Relaxed point defects in TiSnO4 (P-421m)

Each is one defect in a periodic cell, named by the atoms that it adds and removes. Nearby atoms may have rearranged, and its site needn't be the most stable one. Unless it was free, the lattice is the bulk crystal's, which may come from another functional.

One Sn vacancy (O64Sn15Ti16), relaxed in r2SCAN:
95
Lattice="0 9.3433 -6.189 9.3433 9.3433 -12.378 0 -18.6866 0" pbc="T T T"
O 8.443 -1.462 -16.331
O 8.447 7.925 -16.31
O 8.467 12.547 -16.266
O 8.72 3.418 -16.146
O 9.275 3.171 -14.863
Sn 9.318 -2.338 -14.677
Sn 9.334 7.03 -14.681
O 7.881 -3.78 -14.627
O 7.84 0.866 -14.634
O 7.864 5.619 -14.588
O 7.898 10.224 -14.627
Sn 9.315 11.69 -14.612
Ti 7.128 0.105 -13.232
O 8.396 -6.072 -13.062
Ti 7.075 -4.768 -13.082
O 8.433 -1.386 -13.061
O 5.593 1.393 -13.083
Ti 6.807 4.879 -13.105
O 5.528 6.115 -13.095
O 8.399 7.949 -13.057
Ti 6.994 9.352 -13.099
O 5.594 10.766 -13.082
O 5.589 -3.324 -13.028
O 7.902 -8.384 -11.654
O 7.942 -3.746 -11.651
Ti 4.812 -2.27 -11.661
O 7.937 1.008 -11.681
Ti 4.688 2.296 -11.673
O 6.161 3.692 -11.738
O 7.969 5.518 -11.74
O 6.045 8.413 -11.683
O 6.136 -5.646 -11.6
O 6.073 -0.938 -11.645
Ti 4.559 7.101 -11.616
Ti 4.667 11.642 -11.645
O 3.751 -1.449 -10.151
O 5.564 6.054 -10.153
Sn 6.991 -9.368 -10.065
O 5.545 -7.916 -10.109
O 3.761 -6.109 -10.117
O 5.538 -3.232 -10.094
Sn 7.004 0.022 -10.088
O 5.559 1.461 -10.117
O 3.754 3.222 -10.141
Sn 7.032 4.635 -10.085
O 3.78 7.838 -10.064
Sn 7.015 -4.633 -10.038
O 6.107 -10.309 -8.461
Sn 4.678 -6.999 -8.493
O 3.212 -3.77 -8.461
Sn 4.6 -2.276 -8.517
Sn 4.639 2.357 -8.493
O 3.19 5.467 -8.452
Sn 4.732 6.892 -8.474
O 3.245 -8.464 -8.445
O 6.18 -5.593 -8.417
O 6.095 -0.881 -8.446
O 3.234 0.879 -8.443
O 6.098 3.777 -8.44
O 3.749 -10.804 -6.92
Ti 2.404 -9.4 -6.923
O 0.94 -7.971 -6.891
O 3.766 -6.06 -6.89
Ti 2.327 -4.677 -6.928
O 0.917 -3.271 -6.893
O 3.73 -1.406 -6.876
Ti 2.229 0.079 -6.937
O 3.695 3.244 -6.873
Ti 2.35 4.722 -6.855
O 0.922 6.087 -6.904
O 0.962 1.374 -6.729
O 3.209 -13.115 -5.499
O 1.429 -10.323 -5.508
O 3.306 -8.454 -5.515
O 1.414 -5.613 -5.544
O 3.251 -3.722 -5.504
Ti 0.01 -2.335 -5.465
O 1.436 -0.96 -5.458
O 3.306 0.892 -5.45
O 1.304 3.735 -5.51
Ti 0.029 7.021 -5.469
Ti 0.12 -7.166 -5.365
Ti 0.154 2.175 -5.341
O 0.952 -7.978 -4.089
Sn 2.304 -14.03 -3.882
O 0.868 -12.589 -3.926
Sn 2.344 -9.364 -3.883
Sn 2.307 -4.685 -3.945
O 0.892 -3.208 -3.933
Sn 2.377 -0.043 -3.873
O 0.928 1.408 -3.869
O 1.223 -5.505 -2.36
O 1.446 -14.931 -2.252
O 1.44 -10.252 -2.252
O 1.452 -0.903 -2.26
